Relaxed structures from a DFT study of interstitial H in amorphous In-Ga-Zn oxide (In:Ga:Zn = 3:2:1)

They can include metastable forms and reference structures, such as a clean host or a free molecule. Learned potentials proposed many of the starting structures, and made any amorphous part.

A periodic cell (Ga24HIn36O102Zn12, charge +1), relaxed in HSE06:
175
Lattice="12.9798 0 0 0 12.9798 0 0 0 12.9798" pbc="T T T"
O 2.366 3.347 0.048
O 6.374 6.858 0.042
O 6.676 9.54 0.013
O 1.902 6.798 0.119
O 4.606 4.947 0.256
H 3.744 9.717 0.476
Ga 10.041 1.078 0.583
In 8.076 3.238 0.58
In 8.343 7.425 0.576
O 0.418 9.24 0.578
In 10.949 4.998 0.727
In 4.538 2.88 0.805
O 4.237 8.89 0.819
O 8.205 1.087 0.865
O 8.925 5.42 1.129
Zn 3.935 12.783 1.054
Ga 0.934 3.759 1.154
O 12.052 6.772 1.19
O 11.158 12.792 1.227
O 10.184 2.841 1.26
In 9.848 10.862 1.377
Ga 5.728 5.771 1.535
Ga 5.704 10.035 1.509
In 0.24 0.431 1.582
Zn 2.835 7.544 1.658
O 9.37 8.666 1.865
O 0.76 11.439 1.866
O 5.415 11.78 1.948
O 6.752 4.107 2.043
O 2.427 0.459 2.124
O 0.099 2.392 2.077
O 5.39 1.446 2.227
In 7.075 0.16 2.392
O 1.528 4.934 2.491
O 4.225 6.374 2.547
O 8.286 11.46 2.62
O 3.939 3.487 2.746
O 6.905 6.721 2.719
In 0.02 9.497 2.653
O 11.471 4.772 2.902
O 11.127 10.459 2.928
O 1.49 7.905 3.005
In 0.01 6.282 3.052
O 3.059 10.417 3.065
In 11.329 2.737 3.196
O 6.008 9.469 3.207
In 8.204 5.15 3.307
Ga 3.184 5.024 3.352
In 3.408 1.628 3.535
Ga 10.055 8.161 3.542
Ga 1.788 11.835 3.495
Zn 6.152 2.83 3.597
O 0.212 0.126 3.932
O 10.477 0.875 3.885
O 11.883 7.982 3.858
In 5.634 7.591 4.067
In 4.599 11.289 4.077
O 7.514 1.315 4.196
O 9.485 6.494 4.277
In 7.661 10.306 4.271
In 11.453 11.956 4.263
O 9.371 3.597 4.387
O 0.75 10.488 4.426
O 3.087 12.765 4.616
In 2.422 9.099 4.654
Ga 9.173 1.738 4.812
O 6.413 11.861 4.799
O 6.708 4.329 4.9
Zn 10.904 5.185 4.869
O 3.835 7.564 4.906
O 9.196 9.154 4.863
O 4.9 1.923 5.023
O 1.97 2.411 5.009
Ga 0.468 1.39 5.242
O 3.2 4.882 5.201
O 12.898 5.641 5.188
O 12.175 2.716 5.312
Zn 12.628 7.583 5.721
O 6.583 8.455 5.732
O 3.952 10.245 5.765
In 6.362 0.569 6.028
In 1.216 4.183 6.023
Zn 8.454 7.773 6.128
In 5.022 3.704 6.207
O 1.448 8.06 6.231
O 11.118 11.484 6.23
Zn 3.095 1.086 6.299
In 8.29 4.106 6.422
O 9.44 1.909 6.638
In 3.391 6.606 6.638
O 10.443 4.739 6.81
O 1.006 0.592 6.86
O 11.087 7.771 6.903
O 6.697 2.404 6.983
O 7.943 6.106 6.96
O 4.53 0 7.235
Ga 4.264 11.151 7.299
O 7.853 12.546 7.269
O 3.628 2.711 7.434
In 11.281 2.855 7.42
Ga 5.808 8.706 7.391
O 5.074 5.325 7.59
Zn 1.46 9.311 7.638
In 10.637 9.766 7.613
In 12.544 12.221 7.568
O 2.056 5.395 7.653
O 8.574 9.321 7.686
O 0.386 3.137 7.805
Ga 9.487 0.302 7.942
Ga 10.82 6.233 7.889
O 4.072 8.173 7.851
O 5.919 10.488 7.9
O 11.317 0.834 8.22
O 12.719 10.219 8.175
O 2.711 10.708 8.229
Ga 7.786 10.971 8.287
Ga 6.709 5.871 8.372
O 7.899 4.02 8.569
O 9.757 11.543 8.737
Ga 0.887 1.682 8.824
Ga 7.2 2.309 8.756
O 6.559 7.718 8.759
Zn 4.268 1.091 8.909
In 2.993 3.997 8.95
O 12.152 5.764 9.033
Zn 0.955 6.359 9.037
O 8.645 1.274 9.339
O 9.627 6.643 9.273
O 1.491 8.179 9.311
O 0.71 12.799 9.366
O 2.571 1.934 9.631
O 10.698 3.377 9.567
In 8.314 8.328 9.669
Ga 2.151 11.674 9.67
O 5.825 1.762 9.772
In 3.488 8.424 9.821
O 10.654 9.034 9.78
O 7.786 10.348 10.139
In 9.054 4.849 10.23
In 12.794 9.493 10.229
O 3.701 12.457 10.2
O 7.107 5.722 10.282
O 1.452 4.934 10.373
Ga 9.74 2.106 10.545
O 0.151 2.141 10.582
O 4.052 4.23 10.649
Zn 10.059 10.848 10.643
In 12.403 4.266 10.675
Ga 10.694 7.289 10.864
O 1.642 10.401 10.889
O 4.787 9.588 10.963
In 12.337 0.199 11.097
O 4.158 7.044 11.242
O 11.916 11.188 11.179
O 12.431 7.739 11.325
Ga 4.511 11.369 11.428
In 5.804 4.808 11.48
O 10.695 5.49 11.532
Zn 5.866 1.189 11.603
O 8.756 3.283 11.563
O 9.055 7.847 11.645
O 10.536 1.008 11.737
In 2.202 1.736 11.685
O 6.127 12.185 11.84
In 2.815 5.37 11.95
Ga 7.428 10.883 11.879
Ga 5.253 8.2 12.24
O 9.149 11.113 12.437
O 0.953 0.167 12.501
O 6.25 2.956 12.475
O 4.05 1.184 12.568
O 12.696 4.234 12.845
In 1.36 10.965 12.887
Ga 0.214 7.515 12.974
O 3.459 11.161 12.952

A periodic cell (Ga24HIn36O102Zn12, charge -1), relaxed in r2SCAN:
175
Lattice="12.9798 0 0 0 12.9798 0 0 0 12.9798" pbc="T T T"
In 1.615 10.922 0.016
O 1.894 6.777 0.073
O 3.693 11.223 0.168
O 4.501 4.975 0.307
In 8.101 3.311 0.523
In 8.241 7.578 0.49
Ga 10.113 1.144 0.566
O 0.509 9.266 0.588
In 4.549 2.917 0.749
In 10.969 5.064 0.651
O 8.276 1.175 0.82
O 4.343 8.565 0.831
Zn 4.059 0.032 1.101
Ga 0.962 3.702 1.11
O 8.957 5.498 1.053
H 7.692 11.534 1.15
O 10.228 2.94 1.188
O 12.083 6.819 1.184
O 11.217 12.864 1.246
In 9.628 10.834 1.428
Ga 5.734 5.779 1.515
In 0.295 0.427 1.565
Zn 2.89 7.518 1.571
Ga 4.708 10.126 1.708
O 2.448 0.881 1.813
O 9.301 8.695 1.905
O 6.786 4.159 2.019
O 0.97 11.468 1.975
O 5.507 1.484 2.071
O 0.068 2.402 2.071
O 5.269 11.886 2.178
In 7.168 0.044 2.274
O 1.572 4.879 2.444
O 4.279 6.373 2.606
O 6.966 6.791 2.611
In 0.031 9.449 2.639
O 4.066 3.506 2.786
O 11.186 10.434 2.785
O 11.415 4.851 2.908
In 0.055 6.236 3.036
O 1.541 7.817 2.963
O 3.268 10.166 2.965
O 5.987 9.584 3.12
In 11.299 2.812 3.151
In 8.291 5.233 3.167
Ga 3.216 5.028 3.322
O 8.797 11.696 3.303
In 3.288 1.69 3.484
Zn 6.117 2.825 3.489
Ga 10.082 8.213 3.549
O 10.352 1.041 3.758
Ga 1.495 11.796 3.754
In 5.673 7.695 3.919
O 11.913 7.955 3.855
O 12.975 0.015 3.975
In 10.882 12.005 4.103
O 7.397 1.289 4.152
In 4.519 11.387 4.165
O 9.275 3.671 4.344
O 9.476 6.544 4.304
In 7.594 10.273 4.358
O 0.844 10.263 4.484
O 2.895 12.753 4.47
In 2.511 8.95 4.593
Ga 9.042 1.813 4.733
O 1.817 2.407 4.854
O 6.582 4.25 4.88
Zn 10.92 5.242 4.877
O 9.257 9.176 4.907
O 4.736 1.778 5.033
O 3.997 7.574 4.99
O 6.316 11.763 5.029
Ga 0.34 1.371 5.182
O 3.184 4.915 5.166
O 12.941 5.589 5.188
O 12.059 2.692 5.292
Zn 12.694 7.535 5.704
O 6.629 8.545 5.66
O 3.76 10.331 5.789
In 6.329 0.57 6.025
In 4.933 3.681 6.118
In 1.315 4.121 6.087
Zn 8.473 7.742 6.075
O 11.064 11.485 6.125
O 1.514 7.977 6.227
Zn 3.038 1.116 6.291
In 8.224 4.117 6.349
O 9.327 1.948 6.57
In 3.392 6.597 6.656
O 1.011 0.591 6.774
O 10.418 4.762 6.77
O 11.12 7.749 6.824
O 7.814 6.104 6.868
O 6.535 2.382 7.011
O 3.261 2.913 7.167
O 4.409 0.01 7.29
Ga 5.825 8.712 7.326
Ga 4.246 11.136 7.335
O 7.821 12.549 7.291
In 11.234 2.847 7.356
In 10.63 9.749 7.502
In 12.534 12.204 7.461
Zn 1.517 9.307 7.571
O 4.998 5.227 7.677
O 2.045 5.432 7.686
O 8.556 9.277 7.666
O 0.336 3.118 7.802
Ga 10.851 6.24 7.842
O 4.08 8.206 7.81
Ga 9.476 0.271 7.892
O 5.907 10.486 7.888
O 11.29 0.815 8.1
O 12.766 10.207 8.056
Ga 6.666 5.853 8.345
O 2.766 10.633 8.346
Ga 7.797 10.946 8.281
O 7.908 3.99 8.505
Ga 7.203 2.287 8.732
O 6.517 7.711 8.707
O 9.779 11.508 8.659
Ga 0.954 1.685 8.783
In 3.122 4.042 8.919
O 12.158 5.826 9.038
Zn 0.975 6.386 9.049
Zn 4.313 0.891 9.058
O 9.611 6.623 9.175
O 8.674 1.262 9.303
O 1.513 8.204 9.287
O 0.75 12.79 9.293
O 2.668 1.926 9.546
O 10.74 3.355 9.506
In 8.267 8.283 9.676
O 10.735 8.982 9.668
Ga 2.147 11.646 9.732
O 5.868 1.681 9.774
In 3.529 8.463 9.81
O 7.824 10.341 10.108
In 9.07 4.839 10.167
O 7.149 5.75 10.199
In 12.839 9.49 10.165
O 1.477 4.919 10.331
O 3.662 12.453 10.347
Ga 9.785 2.087 10.502
O 0.239 2.108 10.569
In 12.443 4.235 10.633
Zn 10.063 10.776 10.553
O 4.108 4.193 10.67
Ga 10.757 7.267 10.75
O 4.762 9.631 10.978
O 1.678 10.38 10.968
O 11.911 11.184 10.999
In 12.395 0.158 11.081
O 4.259 7.014 11.174
O 12.468 7.749 11.305
O 10.75 5.466 11.449
O 8.796 3.269 11.498
In 5.796 5.013 11.509
Ga 4.61 11.38 11.518
Zn 6.018 1.23 11.64
In 2.281 1.673 11.642
O 9.135 7.785 11.567
O 10.611 1.03 11.714
O 6.244 12.175 11.83
In 2.81 5.347 11.923
Ga 7.495 10.784 11.935
Ga 5.31 8.214 12.265
O 6.284 3.072 12.418
O 9.275 10.99 12.356
O 1.03 0.066 12.468
O 4.17 1.216 12.464
O 6.862 9.231 12.732
O 12.733 4.252 12.818
O 6.416 6.632 12.909
O 2.377 3.322 12.96
Ga 0.242 7.548 12.951

A periodic cell (Ga24HIn36O102Zn12, charge -1), relaxed in HSE06:
175
Lattice="12.9798 0 0 0 12.9798 0 0 0 12.9798" pbc="T T T"
In 1.63 10.933 0.039
O 1.903 6.785 0.059
O 3.693 11.243 0.189
O 4.513 4.965 0.312
In 8.265 7.561 0.426
Ga 10.136 1.16 0.541
In 8.102 3.287 0.508
In 10.981 5.067 0.644
O 0.534 9.276 0.61
O 8.304 1.167 0.819
In 4.56 2.917 0.758
O 4.346 8.588 0.84
O 8.977 5.519 1.033
Zn 4.075 0.043 1.13
Ga 0.965 3.716 1.111
O 10.221 2.957 1.17
O 12.106 6.804 1.175
H 7.663 11.524 1.163
O 11.294 12.944 1.204
In 9.566 10.77 1.442
Ga 5.746 5.766 1.534
In 0.331 0.452 1.564
Zn 2.892 7.519 1.574
O 2.469 0.916 1.826
Ga 4.72 10.124 1.753
O 9.307 8.651 1.875
O 5.543 1.487 2.043
O 6.822 4.147 2.015
O 0.992 11.495 1.98
O 0.087 2.417 2.081
O 5.269 11.885 2.225
In 7.174 0.049 2.263
O 1.586 4.892 2.437
O 4.276 6.366 2.602
In 0.015 9.458 2.639
O 6.948 6.741 2.672
O 11.187 10.483 2.733
O 4.074 3.497 2.792
O 11.445 4.83 2.891
In 0.062 6.237 3.028
O 1.531 7.824 2.967
O 3.292 10.151 2.999
In 11.298 2.792 3.122
In 8.337 5.232 3.117
O 6.014 9.551 3.109
Ga 3.224 5.024 3.326
O 8.783 11.675 3.303
In 3.252 1.715 3.514
Zn 6.122 2.813 3.49
Ga 10.061 8.168 3.535
O 10.337 1.036 3.754
O 11.9 7.963 3.827
Ga 1.455 11.808 3.773
In 5.665 7.691 3.934
O 12.954 0.025 3.984
In 10.867 12.002 4.095
O 7.394 1.259 4.154
In 4.479 11.414 4.194
O 9.27 3.675 4.302
O 9.504 6.509 4.278
In 7.564 10.276 4.357
O 0.835 10.253 4.464
O 2.861 12.761 4.467
In 2.502 8.947 4.599
Ga 9.031 1.83 4.713
O 1.789 2.427 4.867
O 6.575 4.177 4.926
Zn 10.945 5.211 4.861
O 9.204 9.143 4.854
O 4.708 1.753 5.039
O 3.986 7.572 4.991
O 6.278 11.737 5.061
Ga 0.318 1.383 5.19
O 3.189 4.911 5.17
O 12.961 5.592 5.177
O 12.02 2.683 5.275
Zn 12.7 7.544 5.681
O 6.603 8.54 5.675
O 3.722 10.347 5.806
In 6.324 0.557 6.017
In 4.934 3.649 6.144
In 1.333 4.136 6.096
Zn 8.447 7.753 6.079
O 11.092 11.445 6.103
O 1.515 7.995 6.237
Zn 3.022 1.104 6.312
In 8.24 4.122 6.333
O 9.278 2.023 6.546
In 3.409 6.592 6.657
O 0.993 0.576 6.754
O 10.445 4.773 6.766
O 11.141 7.763 6.826
O 7.818 6.093 6.853
O 6.466 2.322 7.05
O 3.248 2.92 7.18
In 11.22 2.849 7.329
Ga 5.831 8.702 7.349
O 7.835 12.538 7.272
O 4.386 12.975 7.31
Ga 4.242 11.127 7.353
In 10.654 9.75 7.514
In 12.525 12.211 7.451
Zn 1.518 9.307 7.6
O 8.581 9.284 7.649
O 5.004 5.227 7.664
O 2.055 5.442 7.693
O 0.325 3.103 7.782
Ga 10.864 6.25 7.833
O 4.099 8.179 7.836
Ga 9.462 0.261 7.902
O 5.91 10.478 7.894
O 11.255 0.817 8.013
O 12.774 10.232 8.078
Ga 6.677 5.836 8.337
Ga 7.808 10.937 8.265
O 2.778 10.624 8.385
O 7.895 3.983 8.48
Ga 7.193 2.284 8.732
O 6.562 7.698 8.702
O 9.781 11.506 8.653
Ga 0.944 1.709 8.815
In 3.119 4.05 8.924
Zn 4.315 0.889 9.072
O 12.142 5.896 9.085
Zn 0.983 6.393 9.063
O 9.605 6.607 9.152
O 8.677 1.275 9.291
O 1.525 8.214 9.321
O 0.74 12.815 9.29
O 10.748 3.362 9.491
O 2.662 1.944 9.567
In 8.306 8.287 9.651
O 10.743 8.976 9.653
Ga 2.131 11.661 9.738
O 5.874 1.672 9.79
In 3.538 8.457 9.821
O 7.844 10.334 10.09
In 9.066 4.837 10.152
O 7.139 5.707 10.193
In 12.831 9.513 10.182
O 1.471 4.918 10.338
O 3.642 12.462 10.366
Ga 9.79 2.101 10.485
O 0.226 2.116 10.579
In 12.441 4.239 10.644
Zn 10.056 10.778 10.56
O 4.109 4.24 10.656
Ga 10.791 7.238 10.71
O 4.731 9.638 10.997
O 1.637 10.426 10.992
O 11.895 11.209 10.979
In 12.408 0.163 11.12
O 4.268 7.028 11.19
O 12.459 7.79 11.328
O 10.755 5.453 11.439
O 8.799 3.275 11.483
In 5.796 5.017 11.523
O 9.159 7.762 11.526
Ga 4.589 11.385 11.533
Zn 6.011 1.228 11.649
O 10.611 1.036 11.685
In 2.294 1.681 11.654
O 6.237 12.154 11.827
In 2.814 5.346 11.928
Ga 7.485 10.768 11.909
Ga 5.304 8.219 12.28
O 6.288 3.081 12.42
O 9.254 10.97 12.375
O 1.054 0.087 12.469
O 4.172 1.231 12.48
O 6.883 9.2 12.688
O 12.729 4.244 12.819
O 6.421 6.625 12.934
O 2.375 3.332 12.954
Ga 0.254 7.565 12.957

A periodic cell (Ga24HIn36O102Zn12, charge -1), relaxed in r2SCAN:
175
Lattice="12.9798 0 0 0 12.9798 0 0 0 12.9798" pbc="T T T"
O 2.352 3.312 0.007
O 1.842 6.691 0.094
O 3.555 11.228 0.084
O 4.495 4.974 0.252
In 8.07 3.315 0.489
In 8.227 7.561 0.515
Ga 10.051 1.111 0.559
O 0.47 9.201 0.562
O 8.201 1.143 0.74
In 4.537 2.93 0.738
In 10.919 5.036 0.693
O 4.226 8.559 0.77
Zn 3.991 0.01 1.059
Ga 0.953 3.761 1.129
O 8.892 5.428 1.073
O 10.193 2.885 1.203
O 12.021 6.798 1.196
O 11.186 12.808 1.161
In 9.88 10.814 1.303
Ga 5.713 5.777 1.483
Ga 4.454 10.194 1.529
In 0.247 0.401 1.591
Zn 2.853 7.445 1.58
O 9.458 8.656 1.776
O 0.844 11.407 1.862
O 6.716 4.119 2.014
O 5.295 11.827 2.02
O 2.422 0.464 2.149
O 5.411 1.475 2.114
O 0.14 2.388 2.06
In 7.054 0.133 2.196
O 1.518 4.913 2.501
O 8.236 11.438 2.451
O 4.266 6.312 2.585
O 6.94 6.805 2.59
In 0.036 9.495 2.642
O 3.9 3.446 2.708
H 6.674 9.752 2.715
O 11.431 4.812 2.898
O 3.215 10.358 2.95
O 11.177 10.486 2.872
In 0.011 6.298 3.038
O 1.521 7.87 2.953
O 5.78 9.495 3.003
In 11.374 2.793 3.153
In 8.208 5.188 3.217
Ga 3.193 4.993 3.342
Zn 6.196 2.828 3.541
Ga 10.018 8.193 3.509
Ga 1.852 11.838 3.478
In 3.423 1.613 3.565
O 10.486 1.014 3.723
O 0.189 0.062 3.947
O 11.87 8.005 3.858
In 5.679 7.614 4.008
O 7.521 1.291 4.099
In 4.777 11.269 4.132
O 9.478 6.495 4.23
In 11.275 12.045 4.256
O 0.94 10.432 4.38
O 9.321 3.6 4.474
In 2.465 9.021 4.615
In 8.546 11.176 4.59
O 3.17 12.692 4.599
Ga 9.172 1.71 4.788
O 6.674 4.416 4.842
Zn 10.892 5.241 4.848
O 9.039 9.136 4.753
O 3.852 7.518 4.86
O 4.964 1.955 4.966
O 1.997 2.323 5.044
O 6.543 11.789 4.981
O 3.181 4.829 5.19
O 12.883 5.659 5.166
Ga 0.468 1.31 5.273
O 12.271 2.742 5.323
Zn 12.626 7.606 5.705
O 3.98 10.187 5.735
O 6.439 8.255 5.813
In 6.364 0.59 5.996
In 1.18 4.158 5.979
Zn 8.361 7.906 6.091
In 5.041 3.732 6.168
O 1.459 8.006 6.215
O 11.309 11.368 6.228
In 8.273 4.234 6.349
Zn 3.033 1.096 6.387
O 9.68 1.611 6.59
In 3.396 6.581 6.611
O 10.46 4.754 6.767
O 1.051 0.539 6.895
O 6.815 2.4 6.901
O 11.075 7.787 6.857
O 8.032 6.208 6.999
O 4.525 0.027 7.207
Ga 4.185 11.196 7.232
O 3.731 2.706 7.447
In 11.327 2.903 7.394
Ga 5.641 8.69 7.374
O 7.887 12.492 7.374
O 5.132 5.411 7.478
O 2.047 5.391 7.616
Zn 1.521 9.25 7.629
In 10.697 9.766 7.619
O 8.588 9.433 7.661
In 12.544 12.147 7.692
O 0.484 3.202 7.838
Ga 10.791 6.262 7.846
Ga 9.572 0.227 7.93
O 3.942 8.171 7.891
O 5.773 10.47 7.916
O 12.808 10.11 8.215
O 2.657 10.766 8.159
Ga 7.552 10.921 8.239
Ga 6.697 6.015 8.306
O 11.709 1.038 8.355
O 8.06 3.943 8.473
Ga 7.305 2.273 8.695
Ga 0.676 1.604 8.813
O 6.525 7.833 8.772
O 10.341 11.706 8.756
Zn 4.281 1.12 8.918
In 2.819 3.897 8.923
O 12.124 5.804 9.002
Zn 0.935 6.346 8.959
O 9.623 6.674 9.242
O 8.766 1.24 9.289
O 1.488 8.13 9.329
O 2.495 1.828 9.537
O 10.748 3.408 9.533
O 0.722 12.695 9.474
O 5.937 1.654 9.698
In 8.335 8.391 9.66
Ga 2.213 11.648 9.692
O 10.658 9.062 9.766
In 3.456 8.428 9.916
O 7.095 5.687 10.128
O 7.88 10.475 10.052
In 9.046 4.846 10.162
In 12.861 9.45 10.245
O 3.754 12.448 10.229
O 1.406 4.924 10.329
Ga 9.828 2.106 10.499
O 4.013 4.167 10.582
Zn 10.161 10.877 10.635
O 0.166 2.126 10.662
In 12.393 4.266 10.679
Ga 10.698 7.274 10.822
O 1.805 10.299 10.893
O 4.789 9.609 10.97
In 12.36 0.13 11.165
O 4.253 6.977 11.2
O 12.431 7.695 11.31
In 5.717 4.99 11.424
O 12.037 11.08 11.351
O 8.779 3.257 11.48
O 10.687 5.474 11.499
Ga 4.573 11.373 11.473
Zn 5.947 1.224 11.574
In 2.199 1.709 11.618
O 9.077 7.828 11.591
O 10.559 0.988 11.713
In 2.781 5.324 11.893
Ga 7.449 10.782 11.874
O 6.195 12.167 11.895
Ga 5.314 8.201 12.276
O 6.242 3.055 12.382
O 9.192 11.106 12.358
O 1.027 0.113 12.519
O 4.095 1.217 12.479
O 6.841 9.269 12.758
O 12.701 4.278 12.85
O 6.408 6.638 12.887
In 1.42 10.916 12.87
Ga 0.199 7.485 12.965

A periodic cell (Ga24HIn36O102Zn12, charge -1), relaxed in HSE06:
175
Lattice="12.9798 0 0 0 12.9798 0 0 0 12.9798" pbc="T T T"
O 1.844 6.709 0.068
O 3.571 11.235 0.098
O 4.5 4.968 0.25
Ga 10.055 1.125 0.544
In 8.073 3.318 0.478
In 8.242 7.555 0.474
O 0.473 9.217 0.574
O 8.208 1.155 0.748
In 4.546 2.934 0.743
In 10.918 5.038 0.692
O 4.233 8.574 0.783
Zn 3.996 0.02 1.08
Ga 0.947 3.756 1.122
O 8.897 5.436 1.071
O 11.191 12.831 1.145
O 10.189 2.896 1.19
O 12.037 6.781 1.188
In 9.86 10.81 1.307
Ga 5.711 5.774 1.496
In 0.238 0.389 1.604
Zn 2.849 7.443 1.575
Ga 4.457 10.204 1.551
O 9.449 8.643 1.755
O 0.859 11.414 1.869
O 0.142 2.377 2.044
O 6.733 4.116 2.014
O 5.298 11.832 2.041
O 5.424 1.479 2.107
In 7.06 0.14 2.194
O 2.421 0.472 2.163
O 8.213 11.434 2.428
O 1.512 4.915 2.486
O 4.247 6.299 2.579
O 6.911 6.78 2.632
In 0.03 9.503 2.647
O 3.884 3.432 2.7
H 6.67 9.75 2.737
O 11.188 10.514 2.841
O 11.446 4.795 2.891
In 0.01 6.297 3.031
O 1.51 7.872 2.952
O 5.778 9.496 3.016
O 3.223 10.362 2.964
In 11.388 2.786 3.13
In 8.201 5.188 3.213
Ga 3.182 4.98 3.335
Zn 6.207 2.815 3.547
Ga 9.999 8.171 3.49
Ga 1.848 11.84 3.491
In 3.41 1.617 3.577
O 10.501 1.038 3.724
O 11.856 8.005 3.835
O 0.17 0.051 3.958
In 5.665 7.625 4.017
O 7.531 1.283 4.101
In 4.768 11.275 4.145
O 9.491 6.469 4.201
In 11.241 12.037 4.277
O 0.95 10.418 4.364
O 9.31 3.602 4.499
In 2.461 9.016 4.618
In 8.548 11.183 4.563
O 3.167 12.695 4.597
O 8.994 9.121 4.7
Ga 9.181 1.708 4.786
Zn 10.899 5.217 4.843
O 6.674 4.389 4.852
O 3.844 7.517 4.864
O 4.958 1.95 4.966
O 1.988 2.322 5.045
O 6.538 11.794 4.973
O 3.169 4.824 5.184
O 12.895 5.657 5.152
Ga 0.463 1.303 5.274
O 12.277 2.742 5.33
Zn 12.628 7.61 5.683
O 3.961 10.199 5.737
O 6.418 8.233 5.825
In 6.347 0.584 5.99
In 1.182 4.158 5.98
Zn 8.346 7.928 6.088
In 5.049 3.714 6.176
O 1.454 8.027 6.221
O 11.407 11.313 6.223
In 8.277 4.247 6.339
Zn 3.017 1.091 6.397
O 9.703 1.58 6.585
In 3.41 6.567 6.606
O 10.486 4.751 6.778
O 1.046 0.533 6.889
O 6.809 2.378 6.901
O 11.094 7.791 6.864
O 8.037 6.207 6.984
O 4.513 0.013 7.212
Ga 4.18 11.181 7.245
In 11.339 2.894 7.388
O 5.156 5.409 7.449
Ga 5.653 8.667 7.396
O 7.83 12.499 7.399
O 3.731 2.709 7.454
O 2.062 5.394 7.62
O 8.605 9.449 7.641
In 10.72 9.773 7.61
Zn 1.5 9.249 7.656
In 12.53 12.168 7.715
O 0.497 3.212 7.833
Ga 10.809 6.264 7.847
Ga 9.509 0.222 7.911
O 3.967 8.127 7.907
O 5.77 10.448 7.915
O 2.68 10.735 8.201
Ga 7.544 10.907 8.23
Ga 6.713 6.007 8.298
O 12.81 10.133 8.261
O 11.76 1.069 8.373
O 8.078 3.933 8.446
Ga 7.3 2.277 8.689
O 10.33 11.733 8.706
Ga 0.671 1.618 8.829
O 6.572 7.823 8.775
Zn 4.28 1.121 8.92
In 2.81 3.895 8.926
O 12.12 5.857 9.045
Zn 0.949 6.346 8.974
O 9.619 6.655 9.23
O 8.768 1.257 9.281
O 1.504 8.136 9.361
O 10.763 3.415 9.535
O 0.733 12.708 9.48
O 2.494 1.844 9.556
In 8.38 8.402 9.638
O 5.935 1.668 9.698
O 10.636 9.062 9.738
Ga 2.205 11.644 9.706
In 3.47 8.405 9.913
O 7.895 10.475 10.039
In 9.047 4.837 10.148
O 7.084 5.631 10.112
O 3.74 12.449 10.246
O 1.4 4.917 10.339
In 12.849 9.476 10.269
Ga 9.837 2.113 10.489
O 4.009 4.217 10.563
Zn 10.138 10.888 10.611
O 0.175 2.13 10.682
In 12.394 4.266 10.692
Ga 10.712 7.249 10.798
O 1.764 10.333 10.928
O 4.755 9.608 10.978
In 12.373 0.14 11.177
O 4.264 6.984 11.214
O 12.407 7.742 11.331
O 11.989 11.113 11.301
In 5.71 4.999 11.431
O 8.783 3.26 11.469
O 10.689 5.465 11.495
Ga 4.567 11.372 11.476
Zn 5.935 1.234 11.571
In 2.194 1.707 11.63
O 9.086 7.805 11.562
O 10.568 1 11.701
In 2.778 5.32 11.898
Ga 7.448 10.776 11.862
O 6.194 12.154 11.88
Ga 5.309 8.206 12.288
O 6.243 3.069 12.386
O 9.182 11.091 12.364
O 1.027 0.112 12.531
O 4.089 1.233 12.493
O 6.85 9.251 12.721
O 12.688 4.27 12.853
O 6.41 6.638 12.908
In 1.456 10.921 12.904
O 2.346 3.321 12.974
Ga 0.201 7.505 12.969
